Relaxed surfaces of NaZn3GaSe5 (P212121)

Miller indices refer to the conventional cell with roughly a = 9.7 Å, b = 9.7 Å, c = 9.7 Å. A slab's termination, or an adsorbate's site, needn't be the most stable one. Unless it was free, the lattice is the bulk crystal's, which may come from another functional.

A (101) slab (8 Ga, 8 Na, 40 Se and 24 Zn atoms), relaxed in r2SCAN+rVV10 with the first 28 atoms held:
80
Lattice="9.7461 0 0 0 13.6081 0 0 0 28.1843" pbc="T T F"
Se 7.69 2.245 11.828
Se 9.322 7.993 11.897
Na 8.605 4.972 12.334
Se 1.733 0.981 12.384
Se 5.508 9.313 12.375
Zn 3.19 12.631 12.386
Zn 5.278 5.618 12.885
Zn 6.817 11.294 12.935
Se 4.238 3.434 13.306
Se 3.14 6.813 13.35
Ga 6.005 1.838 13.51
Se 2.056 10.784 13.574
Se 5.297 13.128 13.555
Ga 3.741 9.1 13.97
Ga 8.614 7.933 14.214
Se 0.424 3.904 14.629
Se 6.929 6.248 14.611
Ga 1.132 1.587 14.675
Se 8.013 10.219 14.834
Se 9.111 13.598 14.878
Zn 1.944 5.738 15.25
Zn 0.405 11.415 15.299
Se 6.606 2.443 15.8
Zn 8.063 4.401 15.798
Se 0.635 7.719 15.809
Na 3.732 12.06 15.851
Se 4.449 9.039 16.288
Se 2.817 1.179 16.357
Se 6.887 13.093 7.624
Se 0.278 10.635 7.737
Se 7.844 3.407 7.883
Se 9.041 6.864 7.985
Ga 8.382 1.121 8.089
Ga 0.883 8.483 8.435
Se 6.415 9.286 8.736
Zn 1.53 12.334 8.832
Zn 9.573 4.693 8.905
Zn 7.788 11.241 8.909
Se 0.775 0.964 9.005
Na 3.745 5.146 9.059
Se 4.349 2.337 9.301
Se 2.84 7.97 9.591
Zn 6.403 3.354 9.958
Zn 7.584 7.624 10.032
Se 3.509 11.944 10.066
Zn 4.567 9.766 10.171
Na 5.847 0.072 10.353
Se 6.16 5.729 10.63
Se 1.285 4.477 10.724
Na 1.071 10.271 11.052
Se 8.439 11.882 11.208
Zn 9.34 0.502 11.267
Zn 3.108 2.746 11.255
Zn 1.653 6.758 11.429
Zn 6.526 10.275 16.755
Zn 7.981 0.678 16.929
Zn 4.467 2.922 16.917
Se 3.566 5.151 16.976
Na 5.944 6.761 17.132
Se 6.158 12.555 17.46
Se 1.287 11.303 17.555
Na 0.974 3.352 17.832
Zn 9.44 7.266 18.014
Se 8.382 5.089 18.118
Zn 1.53 0.07 18.226
Zn 2.711 9.409 18.152
Se 7.713 9.062 18.593
Se 9.222 1.087 18.883
Na 8.618 11.886 19.125
Se 5.648 2.46 19.18
Zn 2.915 5.791 19.275
Zn 4.7 12.339 19.28
Zn 6.403 4.698 19.352
Se 1.542 7.746 19.448
Ga 5.756 8.549 19.749
Ga 3.509 2.303 20.095
Se 4.168 10.168 20.199
Se 2.971 0.017 20.301
Se 5.151 6.397 20.447
Se 2.014 3.94 20.56

A (011) slab (8 Ga, 8 Na, 40 Se and 24 Zn atoms), relaxed in r2SCAN+rVV10 with the first 28 atoms held:
80
Lattice="9.591 0 0 0 13.7178 0 0 0 28.3735" pbc="T T F"
Se 7.665 2.291 11.892
Se 9.204 8.064 11.97
Se 1.727 1.015 12.464
Na 8.541 5.074 12.478
Se 5.452 9.421 12.466
Zn 3.105 12.719 12.501
Ga 5.12 5.613 13.035
Zn 6.692 11.459 13.045
Se 4.139 3.46 13.372
Se 3.069 6.874 13.454
Zn 5.932 1.819 13.575
Se 1.926 10.89 13.649
Se 5.182 13.237 13.64
Zn 3.659 9.203 14.105
Zn 8.454 7.977 14.269
Se 0.387 3.943 14.734
Se 6.721 6.29 14.724
Zn 1.137 1.643 14.799
Se 7.864 10.306 14.919
Se 8.935 0.003 15.001
Zn 1.896 5.721 15.328
Ga 0.325 11.567 15.338
Se 6.522 2.447 15.91
Zn 7.901 4.461 15.872
Se 0.656 7.759 15.907
Na 3.745 12.106 15.895
Se 4.409 9.116 16.404
Se 2.87 1.171 16.482
Se 6.587 13.227 7.705
Se 0.276 10.766 7.78
Se 7.732 3.491 7.94
Zn 8.181 1.088 8.087
Se 8.863 6.988 8.075
Zn 0.934 8.635 8.51
Se 6.349 9.393 8.85
Zn 7.69 11.459 8.82
Ga 9.343 4.861 8.912
Zn 1.495 12.441 8.86
Na 3.815 5.236 9.035
Se 0.759 0.973 9.075
Se 4.307 2.419 9.327
Se 2.919 8.013 9.649
Zn 6.382 3.347 10.038
Zn 7.529 7.731 10.189
Se 3.466 11.975 10.173
Ga 4.515 9.788 10.301
Na 5.742 0.103 10.41
Se 1.261 4.584 10.67
Se 6.091 5.762 10.815
Na 0.982 10.35 11.064
Ga 9.256 0.579 11.234
Zn 3.086 2.731 11.291
Se 8.314 12.086 11.268
Zn 1.673 6.889 11.458
Zn 6.469 10.291 16.915
Zn 7.882 0.731 17.082
Ga 4.461 2.883 17.14
Se 3.518 5.094 17.106
Na 5.778 6.83 17.309
Se 1.296 11.418 17.558
Se 6.057 12.596 17.703
Na 0.947 3.359 17.964
Ga 9.31 7.392 18.072
Se 8.261 5.205 18.2
Zn 2.734 9.449 18.184
Zn 1.586 0.115 18.336
Se 7.714 9.167 18.724
Se 9.102 1.043 19.046
Se 5.555 2.489 19.299
Na 8.61 11.944 19.339
Zn 6.29 4.739 19.513
Se 1.553 7.787 19.524
Ga 4.548 12.319 19.462
Zn 2.895 5.721 19.554
Zn 5.729 8.545 19.864
Zn 3.386 2.374 20.286
Se 4.068 10.192 20.299
Se 2.937 13.689 20.433
Se 5.071 6.414 20.593
Se 1.792 3.953 20.669

A (110) slab (8 Ga, 8 Na, 40 Se and 24 Zn atoms), relaxed in r2SCAN+rVV10 with the first 28 atoms held:
80
Lattice="9.6536 0 0 0 13.6738 0 0 0 28.3458" pbc="T T F"
Se 7.709 2.201 11.863
Se 9.215 7.872 11.899
Zn 3.119 12.586 12.44
Se 1.728 0.917 12.479
Na 8.515 4.913 12.516
Se 5.465 9.287 12.486
Zn 5.2 5.546 13.017
Ga 6.741 11.235 13.026
Se 4.189 3.356 13.377
Se 3.099 6.813 13.436
Zn 6.035 1.745 13.531
Se 1.945 10.82 13.616
Se 5.266 13.071 13.562
Zn 3.619 9.159 14.1
Zn 8.446 7.878 14.246
Se 6.772 6.217 14.729
Zn 1.208 1.619 14.814
Se 0.439 3.966 14.783
Se 7.926 10.225 14.91
Se 9.016 0.008 14.968
Ga 1.914 5.802 15.319
Zn 0.373 11.491 15.329
Na 3.688 12.124 15.83
Se 6.555 2.446 15.867
Zn 7.946 4.452 15.906
Se 0.638 7.75 15.86
Se 4.388 9.166 16.447
Se 2.882 1.162 16.483
Se 6.585 12.943 7.78
Se 7.757 3.241 7.899
Se 0.282 10.609 7.885
Zn 8.162 0.893 8.081
Se 8.962 6.715 8.125
Zn 0.927 8.392 8.529
Zn 9.444 4.485 8.945
Se 6.434 9.146 8.852
Ga 1.528 12.285 8.915
Se 0.746 0.788 8.991
Na 3.774 5.125 9.027
Zn 7.67 11.228 8.968
Se 4.292 2.294 9.466
Se 2.906 7.837 9.654
Zn 6.487 3.237 9.992
Ga 7.616 7.439 10.051
Se 3.502 11.836 10.103
Zn 4.527 9.568 10.269
Na 5.85 0.026 10.467
Se 6.117 5.646 10.724
Se 1.291 4.393 10.79
Na 1.082 10.09 11.107
Zn 9.271 0.461 11.267
Se 8.377 11.84 11.327
Ga 3.028 2.702 11.397
Zn 1.693 6.707 11.452
Ga 7.854 0.662 16.949
Zn 6.52 10.33 16.894
Se 3.55 5.197 17.018
Zn 4.445 2.902 17.078
Na 5.908 6.948 17.239
Se 1.29 11.391 17.622
Se 6.118 12.645 17.556
Na 1.024 3.338 17.879
Zn 9.354 7.469 18.077
Se 8.329 5.202 18.243
Ga 2.79 9.599 18.295
Zn 1.66 0.127 18.353
Se 7.732 9.2 18.691
Se 9.119 1.07 18.88
Na 8.601 11.913 19.319
Se 5.573 2.576 19.354
Ga 6.355 4.753 19.431
Zn 2.843 5.81 19.377
Zn 4.617 12.552 19.401
Se 1.607 7.891 19.494
Zn 5.754 8.645 19.817
Se 4.135 10.322 20.221
Zn 3.335 2.471 20.265
Se 2.93 0.123 20.447
Se 5.109 6.429 20.461
Se 1.758 4.094 20.566

A (120) slab (12 Ga, 12 Na, 60 Se and 36 Zn atoms), relaxed in r2SCAN+rVV10:
120
Lattice="9.6536 0 0 0 21.5159 0 0 0 27.5896" pbc="T T F"
Se 4.335 12.557 7.414
Se 9.155 17.245 7.46
Na 6.077 10.214 7.716
Na 3.602 15.625 7.726
Se 8.193 8.219 7.774
Se 5.192 5.531 7.978
Se 2.942 2.763 8.098
Zn 5.265 3.133 8.422
Zn 0.944 18.849 8.364
Se 0.47 21.206 8.585
Zn 6.122 13.335 8.749
Se 7.114 1.847 8.919
Se 6.48 19.454 8.938
Se 1.329 14.397 9.033
Ga 6.689 6.997 9.103
Ga 7.777 17.443 9.347
Se 2.96 18.017 9.309
Zn 8.918 9.726 9.445
Ga 2.91 12.696 9.365
Zn 3.336 4.787 9.521
Se 1.773 6.584 9.511
Se 6.041 15.615 9.51
Ga 2.002 1.208 9.689
Zn 3.01 8.574 9.67
Se 1.657 10.515 9.656
Se 7.787 11.892 9.696
Zn 7.969 21.116 9.762
Zn 8.477 3.43 9.882
Se 5.283 8.677 10.314
Zn 1.724 16.27 10.524
Zn 4.596 19.409 10.468
Se 7.901 5.601 10.746
Na 8.673 14.376 10.9
Se 0.835 2.917 10.972
Zn 5.992 10.984 11.019
Se 3.656 0.12 11.086
Se 9.233 17.306 11.341
Se 4.173 12.539 11.406
Na 1.237 19.713 11.377
Zn 0.402 6.613 11.467
Zn 5.201 14.787 11.684
Se 4.363 4.111 11.797
Na 6.026 1.606 11.894
Se 9.142 8.854 11.899
Zn 1.35 10.545 12.149
Se 8.414 21.222 12.191
Na 3.752 7.022 12.253
Se 3.121 15.818 12.52
Se 5.501 18.415 12.493
Zn 6.511 4.977 12.655
Zn 9.329 1.872 12.858
Se 0.502 12.707 12.867
Se 6.597 10.927 13.41
Zn 3.199 0.011 13.503
Se 6.843 14.823 13.465
Se 1.277 5.802 13.614
Se 2.92 9.474 13.625
Zn 8.504 16.582 13.579
Ga 6.797 20.076 13.601
Ga 2.886 3.98 13.711
Ga 7.713 8.846 13.879
Se 7.746 3.352 13.965
Se 6.104 7.024 13.975
Ga 1.971 14.266 13.989
Zn 3.677 17.759 14.011
Zn 8.026 12.815 14.086
Se 2.016 19.519 14.125
Se 1.771 1.899 14.18
Se 5.328 0.119 14.722
Zn 4.503 10.954 14.731
Zn 1.685 7.849 14.934
Se 0.674 15.926 15.096
Se 7.948 18.523 15.069
Na 8.579 5.804 15.337
Zn 6.177 2.281 15.441
Se 3.587 13.12 15.399
Se 4.315 3.972 15.691
Na 1.2 11.219 15.695
Se 9.19 8.715 15.793
Zn 0.375 19.555 15.905
Zn 5.229 6.213 16.122
Se 9 0.287 16.183
Na 6.064 14.629 16.213
Se 4.407 17.035 16.249
Se 8.483 12.706 16.504
Zn 1.165 1.841 16.571
Se 5.662 9.909 16.618
Na 3.846 19.966 16.69
Se 3.074 7.225 16.844
Zn 9.423 14.933 17.121
Zn 6.55 18.072 17.065
Se 0.457 4.149 17.276
Zn 3.651 9.396 17.708
Zn 3.142 13.226 17.828
Se 2.961 0.934 17.894
Se 6.484 2.311 17.934
Zn 7.837 4.252 17.919
Ga 6.829 11.618 17.901
Zn 4.091 3.1 18.145
Se 6.6 6.242 18.079
Zn 8.163 8.039 18.068
Se 1.214 18.726 18.079
Ga 7.737 0.13 18.225
Ga 2.951 16.898 18.243
Se 7.787 16.325 18.28
Ga 1.862 5.829 18.486
Se 6.155 19.945 18.557
Se 2.287 10.979 18.671
Se 1.653 14.888 18.651
Zn 1.295 21.007 18.841
Se 5.296 13.136 19.005
Zn 0.438 9.693 19.168
Zn 5.77 15.492 19.226
Se 7.769 10.063 19.492
Se 0.365 7.295 19.612
Se 3.366 4.607 19.816
Na 1.25 2.612 19.874
Na 8.429 18.717 19.863
Se 4.328 17.096 20.13
Se 9.162 0.269 20.176

A (001) slab (8 Ga, 8 Na, 40 Se and 24 Zn atoms), relaxed in r2SCAN+rVV10:
80
Lattice="9.591 0 0 0 9.7461 0 0 0 35.4027" pbc="T T F"
Se 5.191 9.436 7.279
Se 8.357 1.969 8.461
Zn 4.049 8.065 8.697
Zn 6.846 0.106 8.898
Na 5.904 3.424 8.911
Se 1.934 9.265 9.26
Se 8.03 7.759 9.591
Se 4.463 5.99 9.862
Zn 3.004 1.396 10.217
Ga 8.867 2.576 10.616
Se 5.254 1.236 10.848
Ga 0.289 8.543 10.849
Se 1.662 3.194 11.047
Zn 6.612 6.43 10.987
Zn 2.942 5.326 11.63
Se 7.623 4.282 11.799
Na 3.798 8.574 11.819
Se 9.056 0.635 12.281
Se 1.256 6.936 12.418
Zn 5.751 2.903 12.501
Zn 1.318 2.055 13.248
Se 6.089 7.568 13.208
Se 4.017 4.24 13.536
Na 8.573 5.978 13.98
Se 2.893 0.409 14.143
Zn 7.554 9.336 14.088
Se 6.468 1.729 14.605
Zn 1.68 8.049 14.57
Se 0.4 3.613 14.842
Ga 5.11 5.992 14.762
Se 9.168 8.512 15.694
Ga 4.469 1.116 15.84
Zn 7.889 3.17 15.968
Se 3.077 6.628 15.985
Se 6.71 5.282 16.445
Zn 1.913 4.483 16.49
Na 1.047 1.131 16.557
Se 5.445 9.081 17.091
Se 3.562 2.82 17.283
Zn 8.438 6.828 17.284
Se 8.357 2.053 18.12
Zn 3.642 7.791 18.118
Se 0.649 5.538 18.312
Na 5.843 3.742 18.845
Zn 6.709 0.39 18.912
Se 1.914 9.337 18.957
Zn 3.094 1.703 19.435
Se 7.872 7.991 19.418
Ga 9.265 3.758 19.563
Se 4.372 6.107 19.709
Se 5.196 1.26 20.56
Ga 0.315 8.627 20.64
Se 1.673 3.144 20.798
Zn 6.475 6.57 20.832
Se 7.689 4.464 21.26
Zn 2.759 5.283 21.315
Na 3.778 8.641 21.422
Se 8.812 0.633 21.866
Zn 6.113 2.818 22.155
Se 1.293 7.052 22.195
Zn 0.956 1.97 22.902
Se 6.052 7.683 22.985
Se 4.261 4.238 23.122
Se 2.828 0.591 23.603
Na 8.594 6.045 23.584
Zn 7.738 9.293 23.772
Se 6.457 1.679 24.356
Zn 1.816 8.189 24.415
Se 0.459 3.637 24.555
Ga 5.085 6.076 24.554
Ga 4.072 2.297 24.786
Zn 7.8 3.477 25.185
Se 9.258 8.63 25.54
Se 3.234 6.861 25.811
Se 6.73 5.354 26.143
Na 1.109 1.449 26.491
Zn 2.051 4.767 26.504
Zn 8.845 6.555 26.706
Se 3.561 2.904 26.942
Se 0.396 5.183 28.124

A (210) slab (12 Ga, 12 Na, 60 Se and 36 Zn atoms), relaxed in r2SCAN+rVV10:
120
Lattice="9.6536 0 0 0 21.724 0 0 0 28.3453" pbc="T T F"
Se 0.502 20.2 7.24
Se 6.309 4.041 7.44
Se 4.279 0.195 7.505
Se 0.383 16.341 7.677
Zn 6.007 1.817 7.94
Ga 1.556 18.374 8.077
Se 2.064 9.647 8.462
Se 9.029 12.637 8.902
Zn 0.993 14.336 8.89
Se 6.421 15.253 8.917
Zn 8.125 16.841 9.074
Na 6.029 20.191 9.11
Na 8.531 3.792 9.255
Se 3.56 18.248 9.342
Zn 9.361 20.839 9.404
Ga 3.396 0.902 9.478
Se 7.764 0.916 9.53
Zn 5.145 4.489 9.453
Se 2.967 5.614 9.545
Se 7.796 9.361 9.71
Zn 0.339 10.48 9.838
Zn 2.729 8.02 9.989
Na 3.76 11.304 9.98
Se 2.987 14.217 10.113
Zn 4.54 16.093 10.219
Ga 7.634 13.786 10.476
Se 8.39 18.713 10.488
Zn 8.29 7.279 10.627
Se 1.709 21.541 10.748
Se 4.332 2.492 10.866
Na 1.313 16.793 10.949
Se 6.825 5.5 11.089
Zn 6.278 1.01 11.426
Zn 3.167 19.664 11.375
Se 6.039 12.408 11.641
Ga 2.061 5.215 11.717
Zn 6.61 9.965 11.691
Se 0.463 3.39 11.825
Se 0.764 7.29 11.754
Se 4.372 8.811 11.777
Zn 1.712 13.6 12.114
Se 9.184 14.888 12.076
Se 1.233 11.239 12.173
Se 5.331 20.516 12.162
Ga 6.752 18.575 12.297
Se 5.483 16.548 12.404
Zn 1.18 1.254 12.776
Zn 8.017 4.272 12.794
Se 2.035 18.409 13.101
Ga 2.982 10.002 13.293
Se 9.033 21.422 13.349
Se 6.68 2.326 13.435
Na 5.962 6.996 13.444
Se 3.649 5.203 13.569
Na 8.569 12.24 13.62
Se 7.685 9.528 13.86
Zn 5.206 13.051 13.857
Zn 9.363 7.791 13.957
Se 3.116 14.435 13.965
Zn 3.66 16.885 14.035
Zn 8.487 15.701 14.31
Zn 4.537 3.071 14.388
Se 7.942 18.151 14.381
Se 2.858 1.334 14.485
Zn 0.379 19.535 14.489
Na 3.743 20.346 14.726
Se 8.476 5.659 14.776
Na 1.135 3.866 14.901
Se 1.854 8.536 14.911
Se 4.206 11.164 14.996
Ga 7.808 0.86 15.052
Se 6.862 14.177 15.244
Zn 3.19 6.59 15.551
Zn 6.007 9.608 15.569
Se 0.656 16.038 15.941
Ga 1.925 14.011 16.048
Se 0.504 12.07 16.184
Zn 6.539 18.986 16.231
Se 6.06 21.347 16.172
Se 4.357 17.698 16.269
Se 5.289 7.472 16.52
Se 9.199 2.051 16.568
Se 5.591 3.572 16.591
Ga 6.888 5.647 16.629
Zn 1.783 0.897 16.654
Se 1.212 20.178 16.704
Zn 1.451 9.852 16.919
Zn 7.994 12.922 16.971
Se 1.999 5.362 17.257
Na 6.14 15.793 17.397
Se 9.159 8.37 17.48
Se 6.536 11.045 17.598
Zn 3.463 3.583 17.719
Se 3.564 13.873 17.857
Ga 2.807 18.8 17.869
Zn 9.367 16.493 18.126
Se 7.813 18.369 18.233
Zn 7.555 2.842 18.357
Na 8.587 21.282 18.365
Zn 5.166 0.382 18.507
Se 2.969 1.501 18.636
Se 7.794 5.248 18.8
Se 2.937 9.946 18.815
Zn 0.318 6.373 18.893
Ga 8.222 9.96 18.868
Zn 4.534 11.747 18.942
Se 8.386 14.338 19.003
Na 3.704 7.07 19.09
Na 1.203 12.395 19.235
Zn 3.298 15.745 19.271
Se 1.595 17.333 19.429
Se 4.202 19.949 19.443
Zn 5.82 18.25 19.456
Se 6.891 1.215 19.883
Ga 6.383 14.212 20.268
Zn 1.18 9.045 20.405
Se 5.209 16.245 20.668
Se 9.106 10.667 20.841
Se 1.482 6.821 20.905
Se 5.329 12.386 21.105

A (100) slab (8 Ga, 8 Na, 40 Se and 24 Zn atoms), relaxed in r2SCAN+rVV10:
80
Lattice="9.6536 0 0 0 9.7461 0 0 0 35.3147" pbc="T T F"
Se 0.523 5.362 7.301
Se 7.827 8.501 8.269
Zn 0.191 7.337 8.645
Ga 1.591 4.05 8.79
Na 6.235 6.233 8.903
Se 0.431 2.023 9.264
Se 2.205 8.304 9.521
Se 3.663 4.494 9.905
Zn 8.203 3.039 10.321
Zn 7.254 8.9 10.481
Se 8.373 5.314 10.832
Zn 1.337 0.34 10.861
Zn 3.191 6.728 11.002
Se 6.482 1.59 11.073
Zn 4.438 2.961 11.711
Se 5.454 7.638 11.665
Na 1.17 3.774 11.97
Se 9.082 9.179 12.227
Se 2.87 1.297 12.475
Ga 6.772 5.84 12.532
Se 2.071 6.193 13.137
Ga 7.667 1.163 13.19
Se 5.475 4.125 13.56
Na 3.747 8.616 13.831
Zn 0.385 7.688 13.989
Se 9.19 2.791 14.124
Zn 1.7 1.654 14.563
Se 7.949 6.54 14.582
Zn 3.628 5.253 14.726
Se 6.065 0.39 14.812
Se 1.229 9.272 15.692
Zn 8.455 4.448 15.807
Se 3.075 3.128 15.94
Zn 6.556 8.005 15.946
Se 4.395 6.894 16.407
Zn 5.183 1.936 16.513
Na 8.521 1.105 16.615
Se 0.657 5.481 17.025
Se 6.768 3.589 17.287
Ga 2.912 8.58 17.297
Ga 1.914 3.707 18.018
Se 7.712 8.463 18.027
Se 4.17 0.608 18.289
Na 5.959 5.978 18.7
Zn 9.297 6.809 18.802
Se 0.432 2.021 18.907
Zn 7.925 3.132 19.368
Se 1.752 8.001 19.374
Zn 6.025 9.321 19.508
Se 3.598 4.399 19.622
Se 8.415 5.263 20.502
Zn 1.199 0.38 20.589
Se 6.532 1.667 20.733
Zn 3.127 6.527 20.752
Se 5.29 7.664 21.19
Zn 4.442 2.814 21.326
Na 1.08 3.743 21.484
Se 9.005 8.998 21.755
Ga 6.813 6.036 22.125
Se 2.756 1.32 22.177
Ga 7.708 0.967 22.783
Se 1.957 6.17 22.839
Se 5.398 4.306 23.088
Na 3.657 8.647 23.345
Se 9.027 2.765 23.65
Zn 0.389 7.834 23.604
Se 7.998 6.463 24.241
Zn 1.636 1.855 24.313
Se 6.107 0.441 24.482
Zn 3.49 5.213 24.454
Zn 7.226 4.027 24.834
Zn 6.277 7.912 24.994
Se 1.164 9.367 25.41
Se 2.622 3.431 25.794
Se 4.396 6.896 26.051
Na 8.245 1.36 26.411
Ga 3.236 8.923 26.525
Zn 4.636 2.464 26.669
Se 6.653 3.628 27.046
Se 4.304 0.489 28.014

A (021) slab (12 Ga, 12 Na, 60 Se and 36 Zn atoms), relaxed in r2SCAN+rVV10 with the first 57 atoms held:
120
Lattice="9.591 0 0 0 21.6276 0 0 0 29.4196" pbc="T T F"
Se 0.656 7.36 11.76
Se 4.409 8.805 11.801
Se 0.387 3.369 11.857
Zn 1.896 5.244 11.857
Zn 6.486 10.047 11.943
Se 6.026 12.475 11.899
Zn 1.69 13.776 12.137
Se 1.231 11.349 12.181
Zn 6.692 18.58 12.223
Se 5.182 20.455 12.223
Se 9.204 15.019 12.279
Se 5.452 16.463 12.32
Zn 1.137 1.209 12.648
Zn 7.901 4.222 12.773
Se 1.926 18.232 12.976
Zn 2.899 9.918 13.309
Se 6.522 2.324 13.447
Se 8.935 21.345 13.361
Na 5.846 7.007 13.572
Se 3.565 5.186 13.678
Na 8.541 12.344 13.71
Ga 9.266 7.703 13.913
Zn 3.659 16.776 13.943
Se 7.665 9.519 14.036
Ga 5.12 13.032 14.067
Se 3.069 14.361 14.064
Se 2.87 1.295 14.394
Se 7.864 18.08 14.366
Ga 0.325 19.409 14.363
Ga 4.471 3.111 14.517
Zn 8.454 15.666 14.487
Na 3.745 20.097 14.72
Se 8.36 5.628 14.752
Na 1.05 3.807 14.859
Se 1.727 8.49 14.984
Zn 7.695 0.896 15.121
Se 4.139 11.097 15.07
Se 6.721 14.21 15.455
Zn 3.105 6.592 15.658
Zn 5.932 9.605 15.782
Se 0.656 15.978 16.11
Se 0.387 11.987 16.208
Zn 1.896 13.862 16.208
Se 4.409 17.422 16.151
Se 6.026 21.093 16.249
Zn 6.486 18.665 16.293
Zn 1.69 0.766 16.487
Se 1.231 19.966 16.532
Se 9.204 2.009 16.63
Zn 6.692 5.57 16.573
Se 5.182 7.445 16.573
Se 5.452 3.453 16.67
Zn 1.137 9.827 16.998
Zn 7.901 12.84 17.123
Se 1.926 5.222 17.326
Se 8.935 8.335 17.711
Zn 2.899 18.536 17.659
Se 0.353 20.274 7.28
Se 0.339 16.312 7.524
Zn 1.489 18.382 7.959
Se 1.945 9.76 8.599
Zn 0.958 14.414 8.777
Se 6.335 15.256 8.898
Zn 8.034 16.895 8.866
Se 8.929 12.72 8.965
Na 8.81 3.221 9.307
Se 3.518 18.254 9.313
Na 5.849 20.097 9.258
Se 7.513 0.773 9.457
Ga 9.337 20.834 9.496
Se 2.912 5.775 9.608
Se 7.702 9.593 9.863
Ga 0.312 10.755 9.99
Zn 2.853 8.16 10.064
Se 2.943 14.295 10.08
Na 3.754 11.423 10.221
Ga 4.515 16.191 10.155
Ga 4.742 4.55 10.414
Se 8.315 18.682 10.401
Se 4.161 2.37 10.505
Zn 8.133 7.457 10.634
Se 1.758 21.619 10.583
Zn 7.617 13.988 10.676
Na 1.08 16.905 10.697
Se 6.968 5.375 10.78
Zn 3.038 19.74 11.327
Zn 6.014 1.007 11.368
Na 5.929 15.612 17.742
Se 6.539 10.894 17.88
Se 3.53 13.837 18.037
Na 8.553 21.049 18.204
Zn 7.558 2.558 18.279
Zn 3.625 3.639 18.299
Ga 9.32 16.322 18.274
Ga 5.051 0.114 18.422
Se 7.735 18.187 18.359
Se 2.932 1.329 18.499
Ga 0.33 6.412 18.646
Se 7.926 4.982 18.696
Se 2.832 10.03 18.744
Ga 4.543 11.815 18.991
Na 4.978 8.47 19.096
Se 8.307 14.264 19.123
Na 1.037 12.454 19.263
Se 4.114 19.749 19.449
Se 1.558 17.256 19.499
Zn 3.249 15.639 19.598
Zn 5.748 18.082 19.667
Se 6.714 1.043 19.838
Zn 7.898 9.416 19.8
Zn 6.369 5.926 20.261
Se 4.602 4.278 20.504
Zn 1.248 9.387 20.474
Zn 6.307 14.109 20.513
Zn 2.967 5.811 20.678
Se 1.018 6.957 20.935
Se 5.149 16.17 20.937
Se 9.229 10.869 21.141
Se 6.546 7.996 21.227
Se 5.166 12.194 21.2
